Relaxed crystal structures

Nb3Te4 (P63/m), relaxed in PBEsol:
{"group": "P6_3/m", "cell": {"a": 10.673, "c": 3.587}, "sites": [["Nb", "6h", 0.4889, 0.103, 0.25], ["Te", "2c", "1/3", "2/3", 0.25], ["Te", "6h", 0.3389, 0.2711, 0.25]]}

Bi3Te4 (R-3m), relaxed in PBEsol:
{"group": "R-3m", "cell": {"a": 4.576, "c": 38.533}, "sites": [["Bi", "3a", 0, 0, 0], ["Bi", "6c", 0, 0, 0.4289], ["Te", "6c", 0, 0, 0.1362], ["Te", "6c", 0, 0, 0.2885]]}
